Relaxed point defects in BiNbK2O6 (R3)

Each is one defect in a periodic cell, named by the atoms that it adds and removes. Nearby atoms may have rearranged, and its site needn't be the most stable one. Unless it was free, the lattice is the bulk crystal's, which may come from another functional.

One Nb vacancy (Bi6K12Nb5O36, charge -5), loosely relaxed in r2SCAN:
59
Lattice="-2.8054 -8.0984 5.9503 -8.4161 1.6197 5.9503 -8.4161 -1.6197 -5.9503" pbc="T T T"
Bi -8.456 -1.702 -3.194
O -8.894 -3.06 -1.808
O -9.735 -6.438 -1.678
O -12.452 -1.253 -1.725
O -6.73 -1.084 -1.575
K -11.079 -3.243 -0.524
K -5.556 -3.139 -0.431
K -11.339 -6.443 0.485
K -8.444 -1.701 0.47
K -2.622 -1.572 0.507
K -14.014 -1.911 0.562
O -16.366 -1.084 1.107
O -15.345 -4.464 1.209
O -10.733 -1.759 1.738
O -10.049 -4.503 1.764
O -12.567 -3.743 1.762
O -7.084 -3.544 1.771
O -4.978 -1.696 1.836
O -7.438 0.305 1.813
O -13.105 -9.196 1.89
O -7.767 -6.628 1.887
O -4.59 -4.516 1.929
O -13.154 0.299 1.936
O -13.446 -6.6 1.983
O -10.075 -8.134 2.097
Bi -8.302 -4.854 2.84
Bi -14.172 -4.786 2.781
Bi -2.664 -4.819 2.802
Bi -11.28 -0.088 2.824
Bi -5.661 0.044 2.842
Nb -11.203 -3.374 3.161
Nb -5.527 -3.213 3.177
Nb -8.437 -8.094 3.311
Nb -14.044 -8.045 3.307
O -9.433 -3.548 4.074
O -11.768 -1.73 4.119
O -6.179 -1.581 4.119
O -9.604 0.238 4.096
O -6.715 -8.531 4.227
O -3.568 -6.59 4.152
O -14.704 -6.452 4.208
O -12.123 -4.642 4.175
O -6.695 -4.424 4.192
O -14.723 -3.472 4.165
O -3.945 -3.499 4.192
O -12.489 -8.41 4.305
O -8.733 -6.412 4.306
K -11.099 -6.613 5.517
K -16.938 -6.591 5.648
K -5.78 -6.413 5.608
K -8.402 -1.56 5.556
K -13.926 -4.824 6.355
K -8.589 -4.637 6.506
O -10.223 -2.234 7.23
O -12.888 -6.838 7.721
O -7.294 -6.654 7.819
O -10.852 -5.095 7.754
Nb -11.336 -6.463 9.146
O -9.653 -6.8 10.092

One Nb vacancy (Bi6K12Nb5O36, charge -4, atomic moments summing to 0.8 μB), loosely relaxed in r2SCAN:
59
Lattice="-2.8054 -8.0984 5.9503 -8.4161 1.6197 5.9503 -8.4161 -1.6197 -5.9503" pbc="T T T"
Bi -8.476 -1.696 -3.217
O -8.959 -3.052 -1.845
O -9.706 -6.45 -1.671
O -12.449 -1.218 -1.725
O -3.955 -0.477 -1.695
O -6.772 -1.079 -1.571
K -11.119 -3.245 -0.533
K -5.536 -3.099 -0.431
K -11.353 -6.458 0.492
K -8.466 -1.735 0.464
K -14.012 -1.848 0.576
K -2.577 -1.639 0.567
O -16.416 -1.119 1.1
O -15.416 -4.383 1.344
O -10.026 -4.483 1.749
O -10.766 -1.765 1.735
O -13.112 -9.139 1.845
O -12.6 -3.748 1.759
O -7.045 -3.557 1.773
O -7.468 0.258 1.835
O -7.746 -6.637 1.897
O -13.589 -6.531 1.894
O -4.509 -4.46 1.897
O -4.948 -1.687 1.864
O -13.175 0.294 1.945
O -10.07 -8.161 2.065
Bi -8.276 -4.861 2.831
Bi -2.618 -4.844 2.795
Bi -11.305 -0.078 2.83
Bi -5.675 0.041 2.845
Bi -14.047 -4.793 2.931
Nb -11.158 -3.341 3.124
Nb -5.491 -3.21 3.185
Nb -14.071 -8.053 3.272
Nb -8.463 -8.099 3.321
O -3.563 -6.574 4.127
O -9.432 -3.553 4.064
O -14.805 -3.427 4.139
O -11.746 -1.745 4.121
O -9.645 0.263 4.111
O -12.487 -8.389 4.239
O -12.135 -4.634 4.153
O -6.685 -4.409 4.208
O -3.927 -3.54 4.205
O -6.119 -1.585 4.157
O -14.619 -6.433 4.256
O -8.753 -6.403 4.297
K -11.114 -6.641 5.527
K -8.392 -1.541 5.458
K -16.898 -6.588 5.64
K -5.798 -6.468 5.566
K -13.904 -4.79 6.425
K -8.592 -4.655 6.496
O -10.079 -2.336 7.227
O -12.903 -6.854 7.718
O -10.856 -5.121 7.739
O -7.327 -6.647 7.825
Nb -11.347 -6.473 9.141
O -9.67 -6.818 10.104

One Bi vacancy (Bi5K12Nb6O36, charge -5), loosely relaxed in r2SCAN:
59
Lattice="-2.8054 -8.0984 5.9503 -8.4161 1.6197 5.9503 -8.4161 -1.6197 -5.9503" pbc="T T T"
O -9.54 -6.327 -1.89
O -12.41 -1.272 -1.807
O -8.902 -3.593 -1.483
O -6.544 -1 -1.441
K -11.22 -3.156 -0.469
K -5.62 -3.192 -0.455
K -8.434 -1.674 0.305
K -11.136 -6.622 0.474
K -2.661 -1.495 0.516
K -14.228 -1.606 0.555
O -13.123 -9.152 1.742
O -15.784 -4.572 1.714
O -16.477 -1.861 1.736
O -9.786 -8.321 1.791
O -7.638 -6.504 1.798
O -10.17 -4.469 1.772
O -12.777 -3.526 1.804
O -7.15 -3.442 1.839
O -10.672 -1.735 1.834
O -5.01 -1.708 1.85
O -7.408 0.354 1.816
O -13.297 -6.557 1.856
O -4.601 -4.452 1.868
O -13.036 0.263 1.856
Bi -14.084 -4.894 2.819
Bi -8.366 -4.875 2.792
Bi -5.584 0.085 2.823
Bi -2.793 -4.873 2.868
Bi -11.258 -0.014 2.875
Nb -13.828 -8.191 3.129
Nb -8.568 -8.184 3.141
Nb -11.225 -3.278 3.134
Nb -16.84 -3.048 3.077
Nb -5.595 -3.174 3.196
O -15.07 -3.489 4.045
O -6.613 -8.402 4.124
O -3.442 -6.53 4.126
O -14.554 -6.425 4.141
O -8.923 -6.403 4.123
O -9.534 -3.592 4.103
O -9.507 0.303 4.144
O -12.298 -4.496 4.169
O -6.773 -4.359 4.214
O -3.978 -3.596 4.221
O -11.696 -1.68 4.211
O -6.138 -1.56 4.171
O -12.647 -8.497 4.474
K -11.191 -6.642 5.394
K -16.72 -6.504 5.504
K -5.718 -6.372 5.527
K -8.429 -1.693 5.49
K -13.868 -4.872 6.366
K -8.581 -4.831 6.393
O -12.787 -6.859 7.719
O -7.331 -6.606 7.749
O -10.842 -5.007 7.687
O -10.091 -1.898 7.731
Nb -11.267 -6.502 9.073
O -9.622 -6.783 10.097

One Bi vacancy (Bi5K12Nb6O36, charge -4, atomic moments summing to 0.8 μB), loosely relaxed in r2SCAN:
59
Lattice="-2.8054 -8.0984 5.9503 -8.4161 1.6197 5.9503 -8.4161 -1.6197 -5.9503" pbc="T T T"
O -9.5 -6.361 -1.929
O -12.506 -1.136 -1.699
O -9.841 -0.486 -1.544
O -8.897 -3.629 -1.443
O -6.597 -0.957 -1.418
K -5.644 -3.159 -0.465
K -11.232 -3.104 -0.498
K -8.447 -1.701 0.37
K -11.149 -6.494 0.457
K -2.712 -1.57 0.472
K -14.291 -1.644 0.587
O -15.729 -4.528 1.666
O -10.111 -4.407 1.746
O -13.212 -9.219 1.799
O -9.887 -8.226 1.843
O -7.611 -6.503 1.789
O -12.733 -3.528 1.758
O -16.555 -1.817 1.779
O -10.694 -1.714 1.823
O -7.371 0.371 1.766
O -13.348 -6.603 1.894
O -4.591 -4.438 1.87
O -7.113 -3.437 1.856
O -4.98 -1.708 1.882
O -13.112 0.236 1.893
Bi -8.335 -4.876 2.782
Bi -2.772 -4.887 2.836
Bi -14.042 -4.841 2.772
Bi -5.603 0.05 2.836
Bi -11.292 -0.006 2.868
Nb -8.611 -8.173 3.146
Nb -11.183 -3.267 3.131
Nb -16.841 -3.067 3.102
Nb -5.569 -3.197 3.227
Nb -13.969 -8.089 3.28
O -15.047 -3.497 4.04
O -6.614 -8.42 4.148
O -3.424 -6.536 4.095
O -8.897 -6.385 4.131
O -12.281 -4.552 4.098
O -9.52 -3.602 4.11
O -9.504 0.308 4.112
O -14.556 -6.397 4.161
O -6.748 -4.363 4.236
O -3.937 -3.609 4.223
O -11.694 -1.696 4.21
O -6.113 -1.556 4.194
K -11.166 -6.684 5.368
K -5.667 -6.387 5.469
K -8.442 -1.685 5.491
K -16.752 -6.51 5.561
K -8.517 -4.877 6.426
K -13.833 -4.834 6.359
O -10.852 -5.015 7.637
O -12.805 -6.885 7.678
O -7.165 -6.777 7.709
O -10.071 -1.907 7.723
Nb -11.283 -6.508 9.024
O -9.616 -6.769 10.045

One interstitial O atom (Bi6K12Nb6O37, charge -2), loosely relaxed in r2SCAN:
61
Lattice="-2.8054 -8.0984 5.9503 -8.4161 1.6197 5.9503 -8.4161 -1.6197 -5.9503" pbc="T T T"
O -10.13 -1.212 -4.101
Bi -8.356 -1.566 -3.066
O -6.753 -1.183 -1.754
O -9.558 -5.96 -1.71
O -8.816 -3.192 -1.706
O -12.31 -1.25 -1.723
O -4.136 -0.469 -1.616
K -11.138 -3.291 -0.506
K -5.744 -3.184 -0.329
K -11.321 -6.477 0.512
K -2.825 -1.565 0.537
K -8.449 -1.533 0.531
K -13.871 -1.553 0.61
O -12.755 -3.773 1.607
O -9.966 -8.334 1.821
O -13.611 -6.66 1.772
O -10.156 -4.567 1.818
O -15.822 -4.428 1.837
O -10.736 -1.894 1.767
O -7.305 0.403 1.849
O -7.746 -6.503 1.851
O -4.569 -4.436 1.856
O -7.173 -3.439 1.909
O -16.234 -1.704 1.86
O -5.049 -1.745 1.894
Bi -14.024 -4.885 2.814
Bi -8.376 -4.833 2.901
Bi -2.756 -4.806 2.854
Bi -11.17 0.019 2.868
Bi -5.574 -0.002 2.918
Nb -11.205 -3.31 3.022
Nb -8.332 -8.075 3.123
Nb -14.01 -8.105 3.184
Nb -16.781 -3.185 3.212
Nb -5.581 -3.229 3.242
O -12.65 -1.877 3.607
O -12.335 -4.63 4.06
O -12.371 -8.419 4.205
O -14.571 -6.497 4.157
O -8.837 -6.46 4.186
O -3.245 -6.392 4.179
O -15.162 -3.64 4.204
O -9.534 -3.592 4.155
O -3.926 -3.592 4.208
O -6.696 -4.465 4.252
O -6.054 -1.621 4.274
O -9.448 0.671 4.381
O -11.459 -1.888 4.517
K -5.564 -6.585 5.448
K -11.082 -6.452 5.483
K -16.87 -6.365 5.481
K -8.406 -1.542 5.511
K -13.916 -4.927 6.423
K -8.289 -4.898 6.467
O -15.714 -7.394 7.662
O -12.538 -6.798 7.73
O -7.1 -6.881 7.759
O -10.555 -4.886 7.79
O -9.946 -1.81 7.809
Nb -11.174 -6.442 9.118
O -9.477 -6.815 10.146

One interstitial Nb atom (Bi6K12Nb7O36, charge +5), loosely relaxed in r2SCAN:
61
Lattice="-2.8054 -8.0984 5.9503 -8.4161 1.6197 5.9503 -8.4161 -1.6197 -5.9503" pbc="T T T"
O -10.059 -1.176 -3.856
Bi -8.252 -1.755 -2.989
O -6.72 -1.079 -1.772
O -9.723 -5.916 -1.61
O -8.871 -3.233 -1.647
O -12.367 -0.956 -1.317
O -9.822 -0.466 -1.283
K -11.337 -3.47 -0.689
K -5.486 -3.073 -0.407
Nb -11.228 -0.02 -0.001
K -14.294 -1.596 0.542
K -11.192 -6.533 0.616
K -8.309 -1.77 0.559
K -2.624 -1.652 0.636
O -10.972 -1.513 1.385
O -7.98 -6.51 1.607
O -10.144 -4.263 1.568
O -9.895 -8.631 1.689
O -12.874 -3.533 1.696
O -7.284 0.337 1.716
O -7.008 -3.554 1.802
O -4.492 -4.298 1.857
O -16.466 -1.857 1.859
O -13.465 -6.547 2.062
O -15.888 -4.658 2.052
O -4.844 -1.746 2.066
Bi -8.425 -4.753 2.71
Nb -8.444 -7.951 2.893
Bi -2.83 -4.917 2.907
Bi -14.039 -4.721 2.947
Nb -11.255 -3.222 2.865
Bi -5.66 -0.107 2.963
Bi -11.245 0.075 2.969
Nb -13.999 -8.067 3.069
Nb -16.893 -3.291 3.297
Nb -5.605 -3.328 3.32
O -9.047 -6.448 3.884
O -9.639 -3.518 3.949
O -6.863 -8.372 4.023
O -12.267 -4.432 4.035
O -11.707 -1.622 3.992
O -9.548 0.478 4.031
O -3.13 -6.619 4.108
O -6.887 -4.536 4.179
O -15.171 -3.551 4.276
O -6.098 -1.679 4.316
O -4.144 -3.966 4.375
O -14.308 -6.609 4.608
K -17.002 -6.399 5.286
K -11.111 -6.398 5.296
K -5.478 -6.45 5.386
K -8.496 -1.729 5.497
K -8.445 -4.942 6.423
K -13.968 -4.604 6.511
O -15.504 -7.516 7.371
O -12.821 -7.066 7.374
O -10.887 -5.012 7.588
O -9.916 -2.093 7.812
O -7.136 -6.823 7.991
Nb -11.154 -6.517 8.783
O -9.576 -6.814 9.976

One interstitial Bi atom (Bi7K12Nb6O36, charge +5), loosely relaxed in r2SCAN:
61
Lattice="-2.8054 -8.0984 5.9503 -8.4161 1.6197 5.9503 -8.4161 -1.6197 -5.9503" pbc="T T T"
Bi -8.441 -1.631 -3.056
O -9.584 -5.949 -1.898
O -8.716 -3.305 -1.776
O -12.482 -1.294 -1.778
O -6.925 -1.022 -1.629
O -9.752 -0.654 -1.615
K -11.14 -3.259 -0.656
K -5.853 -3.098 -0.568
K -14.044 -1.616 0.485
K -2.799 -1.33 0.544
K -11.12 -6.484 0.617
K -8.48 -1.673 0.592
O -4.371 -4.432 1.468
O -16.495 -1.753 1.694
O -5.164 -1.722 1.694
O -12.925 -9.161 1.841
O -9.942 -8.501 1.849
O -15.778 -4.508 1.796
O -7.167 -3.65 1.787
O -8.075 -6.625 1.876
O -10.072 -4.345 1.893
O -12.816 -3.645 1.868
O -10.823 -1.63 1.889
O -13.352 -6.607 2.011
O -13.096 0.337 1.991
Bi -5.615 0.055 2.74
Nb -11.258 -3.203 2.865
Bi -14.093 -4.953 2.954
Bi -8.356 -4.907 2.981
Bi -2.82 -4.853 2.955
Nb -16.748 -3.223 2.973
Nb -5.672 -3.13 3.034
Bi -11.293 0.133 2.953
Nb -14.045 -8.167 3.286
Nb -8.499 -8.078 3.28
O -6.141 -1.617 4.039
O -3.188 -6.53 4.078
O -4.065 -3.656 4.066
O -15.15 -3.53 4.073
O -9.521 0.34 4.11
O -6.76 -4.363 4.213
O -6.792 -8.377 4.273
O -14.585 -6.528 4.279
O -8.955 -6.424 4.291
O -12.354 -4.294 4.386
O -9.783 -3.618 4.383
O -11.646 -1.718 4.389
K -11.341 -6.723 5.366
K -8.251 -1.564 5.39
K -16.983 -6.54 5.479
K -5.479 -6.318 5.521
Bi -11.262 -3.224 5.902
K -8.276 -4.996 6.491
K -14.321 -4.923 6.487
O -10.848 -4.772 7.419
O -10.116 -2.107 7.41
O -10.179 -7.58 7.62
O -12.855 -6.755 7.743
O -7.044 -6.837 7.73
Nb -11.26 -6.554 8.976
O -9.636 -6.888 10.012

One interstitial Bi atom (Bi7K12Nb6O36, charge +3), loosely relaxed in r2SCAN:
61
Lattice="-2.8054 -8.0984 5.9503 -8.4161 1.6197 5.9503 -8.4161 -1.6197 -5.9503" pbc="T T T"
O -10.323 -1.204 -4.073
Bi -8.49 -1.59 -3.125
O -6.743 -1.172 -2.003
O -9.574 -5.978 -1.893
O -8.944 -3.261 -1.838
O -12.416 -1.024 -1.634
K -5.695 -3.255 -0.464
K -11.264 -3.085 -0.429
K -11.045 -6.192 0.521
K -2.669 -1.792 0.639
K -8.541 -1.696 0.567
K -14.059 -1.567 0.649
O -10.116 -8.42 1.584
O -8.134 -6.381 1.601
O -15.687 -4.525 1.712
O -16.508 -1.728 1.711
O -4.525 -4.333 1.797
O -13.363 -6.579 1.851
O -7.093 -3.485 1.925
O -12.682 -3.415 1.92
O -10.734 -1.597 1.946
O -5.047 -1.617 1.95
O -7.395 0.367 1.933
O -10.09 -4.11 1.986
Nb -8.524 -7.981 2.673
Bi -13.883 -4.823 2.837
Bi -2.81 -4.835 2.821
Bi -11.304 0.159 2.854
Bi -8.393 -4.752 2.972
Nb -16.782 -3.196 3.077
Bi -5.617 0.091 3.062
Nb -14.024 -8.012 3.213
Nb -5.56 -3.157 3.268
Nb -11.205 -3.078 3.37
O -6.876 -8.23 3.929
O -9.014 -6.458 4.021
O -15.152 -3.518 3.998
O -3.251 -6.417 4.097
O -12.421 -8.492 4.215
O -14.405 -6.355 4.209
O -3.892 -3.577 4.181
O -6.758 -4.371 4.32
O -12.369 -4.317 4.295
O -11.75 -1.457 4.274
O -9.714 0.597 4.254
O -6.929 1.157 4.338
O -5.944 -1.593 4.351
O -9.561 -3.572 4.509
K -16.853 -6.463 5.213
K -8.311 -1.267 5.289
K -11.372 -6.453 5.447
K -5.451 -6.409 5.517
K -8.399 -8.019 5.943
K -14.121 -4.798 6.487
Bi -8.696 -4.27 6.623
O -9.708 -2.384 7.443
O -15.768 -7.499 7.53
O -10.492 -4.961 7.748
O -12.747 -6.717 7.754
O -7.344 -6.512 7.907
Nb -11.279 -6.492 9.138

One interstitial Bi atom (Bi7K12Nb6O36, charge +4, atomic moments summing to 0.9 μB), loosely relaxed in r2SCAN:
61
Lattice="-2.8054 -8.0984 5.9503 -8.4161 1.6197 5.9503 -8.4161 -1.6197 -5.9503" pbc="T T T"
Bi -8.434 -1.632 -3.063
O -9.575 -5.95 -1.815
O -8.736 -3.297 -1.781
O -12.472 -1.287 -1.783
O -6.909 -1.039 -1.638
O -9.736 -0.63 -1.634
K -11.146 -3.26 -0.682
K -5.843 -3.114 -0.563
K -14.028 -1.588 0.477
K -2.798 -1.36 0.539
K -11.145 -6.492 0.616
K -8.475 -1.681 0.581
O -4.403 -4.419 1.605
O -16.448 -1.756 1.713
O -5.145 -1.741 1.703
O -12.932 -9.185 1.836
O -9.949 -8.485 1.85
O -15.785 -4.518 1.81
O -10.087 -4.333 1.797
O -12.835 -3.642 1.789
O -7.166 -3.648 1.788
O -10.849 -1.616 1.793
O -8.086 -6.601 1.879
O -13.394 -6.613 1.977
O -13.083 0.386 1.966
Bi -5.619 0.025 2.746
Nb -11.268 -3.192 2.778
Bi -14.073 -4.942 2.947
Bi -11.29 0.116 2.946
Bi -8.4 -4.872 2.973
Bi -2.812 -4.858 3.014
Nb -16.774 -3.236 2.991
Nb -5.652 -3.18 3.045
Nb -14.047 -8.163 3.272
Nb -8.495 -8.062 3.278
O -6.128 -1.633 4.04
O -4.07 -3.672 4.145
O -15.164 -3.558 4.089
O -9.526 0.357 4.118
O -3.18 -6.538 4.159
O -6.767 -4.384 4.204
O -9.737 -3.587 4.25
O -6.8 -8.382 4.268
O -14.562 -6.529 4.276
O -8.971 -6.416 4.286
O -12.35 -4.324 4.27
O -11.667 -1.688 4.274
K -11.353 -6.714 5.395
K -8.246 -1.559 5.399
K -16.965 -6.525 5.486
K -5.497 -6.332 5.518
Bi -11.256 -3.223 5.887
K -8.295 -4.996 6.501
K -14.314 -4.903 6.507
O -10.067 -2.082 7.547
O -10.189 -7.606 7.642
O -10.837 -4.823 7.554
O -7.061 -6.848 7.728
O -12.854 -6.743 7.76
Nb -11.245 -6.527 8.997
O -9.614 -6.884 10.017

O in place of one K atom (Bi6K11Nb6O37, charge +1), loosely relaxed in r2SCAN:
60
Lattice="-2.8054 -8.0984 5.9503 -8.4161 1.6197 5.9503 -8.4161 -1.6197 -5.9503" pbc="T T T"
O -10.222 -1.203 -4.261
Bi -8.428 -1.6 -3.239
O -8.881 -3.259 -1.95
O -9.504 -6.167 -1.925
O -6.792 -1.155 -1.922
O -12.396 -1.176 -1.819
K -5.858 -3.074 -0.449
K -10.93 -2.992 -0.418
K -2.787 -1.672 0.424
K -11.222 -6.366 0.482
K -13.914 -1.624 0.522
O -9.982 -8.35 1.68
O -13.58 -6.605 1.7
O -7.9 -6.43 1.741
O -15.703 -4.359 1.682
O -16.297 -1.715 1.671
O -7.442 -0.69 1.697
O -10.224 -4.366 1.834
O -12.732 -3.556 1.809
O -7.309 -3.078 1.83
O -10.804 -1.717 1.849
O -4.607 -4.492 1.876
O -4.863 -1.872 1.922
O -7.976 -1.812 2.306
Bi -14.004 -4.865 2.795
Bi -2.748 -4.849 2.755
Bi -5.533 -0.103 2.816
Bi -11.305 0.01 2.826
Bi -8.501 -4.784 2.86
Nb -16.775 -3.229 3.045
Nb -14.039 -8.092 3.05
Nb -8.46 -8.022 3.057
Nb -11.28 -3.206 3.253
Nb -5.427 -3.218 3.327
O -12.425 -8.485 4.026
O -6.767 -4.438 4.046
O -6.85 -8.45 4.111
O -14.546 -6.489 4.079
O -8.942 -6.434 4.134
O -15.183 -3.61 4.108
O -12.36 -4.544 4.173
O -3.809 -3.594 4.225
O -9.593 -3.546 4.211
O -11.851 -1.601 4.196
O -9.68 0.439 4.224
O -3.369 -6.397 4.263
O -5.918 -1.632 4.3
K -16.85 -6.535 5.373
K -5.739 -6.482 5.444
K -8.334 -1.539 5.368
K -11.196 -6.845 5.564
K -13.996 -4.91 6.369
K -8.474 -4.749 6.436
O -15.784 -7.531 7.649
O -9.922 -1.994 7.606
O -7.26 -6.811 7.654
O -12.769 -6.762 7.819
O -10.769 -5.094 7.769
Nb -11.413 -6.347 9.262
O -9.68 -6.937 9.85

O in place of one K atom (Bi6K11Nb6O37, charge +3), loosely relaxed in r2SCAN:
60
Lattice="-2.8054 -8.0984 5.9503 -8.4161 1.6197 5.9503 -8.4161 -1.6197 -5.9503" pbc="T T T"
O -10.219 -1.15 -4.222
Bi -8.481 -1.648 -3.159
O -9.459 -6.192 -1.927
O -8.814 -3.326 -1.841
O -12.432 -1.222 -1.787
O -6.852 -1.19 -1.799
O -9.69 -0.52 -1.805
K -5.802 -3.111 -0.448
K -10.962 -2.997 -0.422
K -11.153 -6.504 0.42
K -14.071 -1.713 0.516
K -2.82 -1.635 0.519
O -8.696 -1.785 1.35
O -15.684 -4.337 1.636
O -13.471 -6.607 1.736
O -7.905 -2.744 1.711
O -16.415 -1.735 1.696
O -9.97 -8.449 1.767
O -7.919 -6.585 1.768
O -10.224 -4.453 1.841
O -4.528 -4.324 1.786
O -12.602 -3.559 1.838
O -5.079 -1.761 1.845
O -13.004 0.358 1.821
O -7.486 0.286 1.907
O -9.853 -1.749 2.028
Bi -14.021 -4.897 2.744
Bi -2.72 -4.884 2.736
Bi -5.64 0.011 2.846
Bi -8.524 -4.979 2.901
Bi -11.269 0.168 2.927
Nb -14.066 -8.12 3.12
Nb -16.769 -3.262 3.072
Nb -8.51 -8.153 3.158
Nb -11.27 -3.437 3.335
Nb -5.317 -3.14 3.272
O -6.712 -4.42 3.744
O -11.693 -1.636 3.92
O -15.068 -3.596 4.048
O -14.53 -6.483 4.082
O -3.374 -6.39 4.095
O -6.868 -8.489 4.232
O -8.904 -6.532 4.222
O -9.56 -3.723 4.244
O -3.763 -3.481 4.227
O -6.083 -1.612 4.189
O -9.643 0.497 4.247
O -12.327 -4.624 4.272
K -5.691 -6.438 5.438
K -8.436 -1.577 5.37
K -11.204 -6.854 5.543
K -16.771 -6.521 5.472
K -13.977 -4.85 6.413
K -8.443 -4.824 6.484
O -9.92 -1.98 7.631
O -7.216 -6.807 7.712
O -10.753 -5.081 7.706
O -12.803 -6.788 7.753
Nb -11.248 -6.44 9.152
O -9.614 -6.814 10.102

O in place of one K atom (Bi6K11Nb6O37, charge -1), loosely relaxed in r2SCAN:
60
Lattice="-2.8054 -8.0984 5.9503 -8.4161 1.6197 5.9503 -8.4161 -1.6197 -5.9503" pbc="T T T"
O -10.244 -1.249 -4.246
Bi -8.451 -1.607 -3.222
O -8.864 -3.25 -1.913
O -6.818 -1.171 -1.91
O -9.5 -6.051 -1.833
O -12.385 -1.233 -1.793
K -11.025 -3.172 -0.478
K -5.965 -3.056 -0.409
K -11.224 -6.397 0.465
K -13.974 -1.66 0.494
K -2.894 -1.713 0.477
O -9.46 -1.643 0.943
O -10.005 -8.369 1.693
O -13.557 -6.623 1.704
O -7.915 -6.565 1.738
O -15.73 -4.384 1.686
O -16.305 -1.719 1.687
O -12.976 0.471 1.738
O -4.543 -4.431 1.817
O -12.666 -3.56 1.825
O -10.193 -4.448 1.874
O -7.114 -3.543 1.853
O -5.084 -1.764 1.859
O -7.427 0.393 1.92
O -10.349 -1.709 1.991
Bi -14.012 -4.884 2.776
Bi -2.761 -4.852 2.829
Bi -8.385 -4.835 2.838
Bi -5.648 -0.032 2.871
Bi -11.235 0.101 2.886
Nb -14.077 -8.12 3.074
Nb -8.46 -8.072 3.055
Nb -16.782 -3.226 3.056
Nb -5.576 -3.256 3.218
Nb -11.225 -3.376 3.293
O -12.437 -8.479 4.014
O -14.578 -6.496 4.078
O -8.923 -6.483 4.116
O -15.129 -3.588 4.084
O -11.767 -1.677 4.052
O -6.863 -8.483 4.179
O -3.208 -6.43 4.235
O -12.322 -4.637 4.214
O -6.722 -4.501 4.206
O -9.552 -3.658 4.246
O -3.897 -3.593 4.176
O -6.069 -1.654 4.233
O -9.635 0.517 4.294
K -16.843 -6.455 5.429
K -5.584 -6.546 5.434
K -8.417 -1.57 5.398
K -11.193 -6.929 5.605
K -8.42 -4.874 6.427
K -13.989 -4.822 6.385
O -7.21 -6.854 7.699
O -9.925 -1.964 7.672
O -12.776 -6.658 7.839
O -10.659 -5.006 7.804
Nb -11.21 -6.458 9.195
O -9.585 -6.895 10.21

O in place of one K atom (Bi6K11Nb6O37, charge -3), loosely relaxed in r2SCAN:
60
Lattice="-2.8054 -8.0984 5.9503 -8.4161 1.6197 5.9503 -8.4161 -1.6197 -5.9503" pbc="T T T"
O -10.236 -1.208 -4.094
Bi -8.45 -1.587 -3.017
O -12.417 -1.174 -1.758
O -9.528 -5.943 -1.66
O -6.786 -1.078 -1.7
O -8.844 -3.202 -1.612
K -11.265 -3.223 -0.542
K -5.531 -3.068 -0.48
K -14.311 -1.864 0.409
K -2.593 -1.683 0.375
K -11.246 -6.469 0.516
K -8.441 -1.634 0.516
O -7.879 -6.621 1.722
O -10.132 -4.404 1.674
O -12.691 -3.604 1.746
O -7.091 -3.53 1.716
O -10.727 -1.734 1.702
O -10.004 -8.401 1.803
O -13.532 -6.619 1.813
O -4.491 -4.316 1.761
O -4.965 -1.709 1.781
O -13.089 0.373 1.76
O -7.401 0.359 1.777
O -15.731 -4.358 1.964
O -16.321 -1.731 1.961
Bi -8.376 -4.84 2.739
Bi -11.26 0.009 2.748
Bi -5.609 0.005 2.803
Bi -13.934 -4.851 2.909
Bi -2.811 -4.916 2.938
Nb -8.436 -8.072 3.102
Nb -11.155 -3.204 3.082
Nb -5.574 -3.235 3.107
Nb -14.063 -8.076 3.153
Nb -16.688 -3.2 3.333
O -9.516 -3.563 4.03
O -6.815 -8.473 4.125
O -8.892 -6.437 4.102
O -6.713 -4.546 4.063
O -11.774 -1.619 4.056
O -6.082 -1.649 4.109
O -9.621 0.423 4.104
O -12.45 -8.455 4.241
O -12.241 -4.436 4.193
O -3.26 -6.573 4.254
O -14.45 -6.483 4.258
O -4.075 -3.69 4.283
O -15.084 -3.546 4.332
K -16.829 -6.534 5.456
K -11.136 -6.497 5.462
K -5.659 -6.501 5.487
K -8.405 -4.504 6.319
O -9.762 -2.26 6.432
K -13.926 -4.762 6.455
O -12.776 -6.792 7.655
O -10.76 -5.046 7.737
O -7.216 -6.674 7.758
O -9.83 -1.965 7.804
Nb -11.23 -6.529 9.057
O -9.586 -6.86 10.085

O in place of one K atom (Bi6K11Nb6O37, charge +2, atomic moments summing to 0.9 μB), loosely relaxed in r2SCAN:
60
Lattice="-2.8054 -8.0984 5.9503 -8.4161 1.6197 5.9503 -8.4161 -1.6197 -5.9503" pbc="T T T"
Bi -8.441 -1.642 -3.166
O -9.49 -6.161 -1.907
O -8.809 -3.303 -1.836
O -12.393 -1.235 -1.805
O -6.796 -1.188 -1.823
O -9.653 -0.502 -1.825
K -10.977 -3.057 -0.407
K -5.856 -3.117 -0.407
K -11.187 -6.563 0.414
K -14.051 -1.662 0.505
K -2.822 -1.604 0.508
O -8.837 -1.907 1.287
O -12.968 -9.235 1.705
O -13.477 -6.591 1.737
O -15.723 -4.367 1.667
O -7.982 -2.835 1.736
O -16.381 -1.737 1.706
O -9.918 -8.452 1.756
O -7.887 -6.563 1.764
O -4.557 -4.314 1.797
O -12.656 -3.542 1.848
O -12.932 0.379 1.797
O -10.306 -4.567 1.894
O -5.074 -1.748 1.86
O -7.423 0.375 1.89
O -10.037 -1.824 2.005
Bi -2.747 -4.874 2.742
Bi -14.039 -4.891 2.76
Bi -5.627 0.042 2.841
Bi -8.542 -4.964 2.881
Bi -11.197 0.129 2.908
Nb -14.036 -8.121 3.105
Nb -8.44 -8.145 3.136
Nb -16.785 -3.25 3.083
Nb -11.294 -3.424 3.327
Nb -5.347 -3.123 3.28
O -6.75 -4.389 3.749
O -11.723 -1.627 3.943
O -14.53 -6.495 4.082
O -3.361 -6.392 4.092
O -15.098 -3.608 4.076
O -6.809 -8.487 4.2
O -8.871 -6.537 4.21
O -3.799 -3.493 4.238
O -6.076 -1.586 4.201
O -9.6 0.489 4.245
O -12.362 -4.607 4.271
O -9.593 -3.732 4.251
K -5.686 -6.418 5.413
K -8.436 -1.595 5.381
K -11.174 -6.85 5.543
K -16.751 -6.474 5.476
K -13.95 -4.852 6.43
K -8.436 -4.853 6.475
O -12.766 -6.783 7.749
O -7.166 -6.812 7.697
O -10.741 -5.036 7.699
O -9.946 -1.949 7.656
Nb -11.203 -6.445 9.151
O -9.586 -6.788 10.143
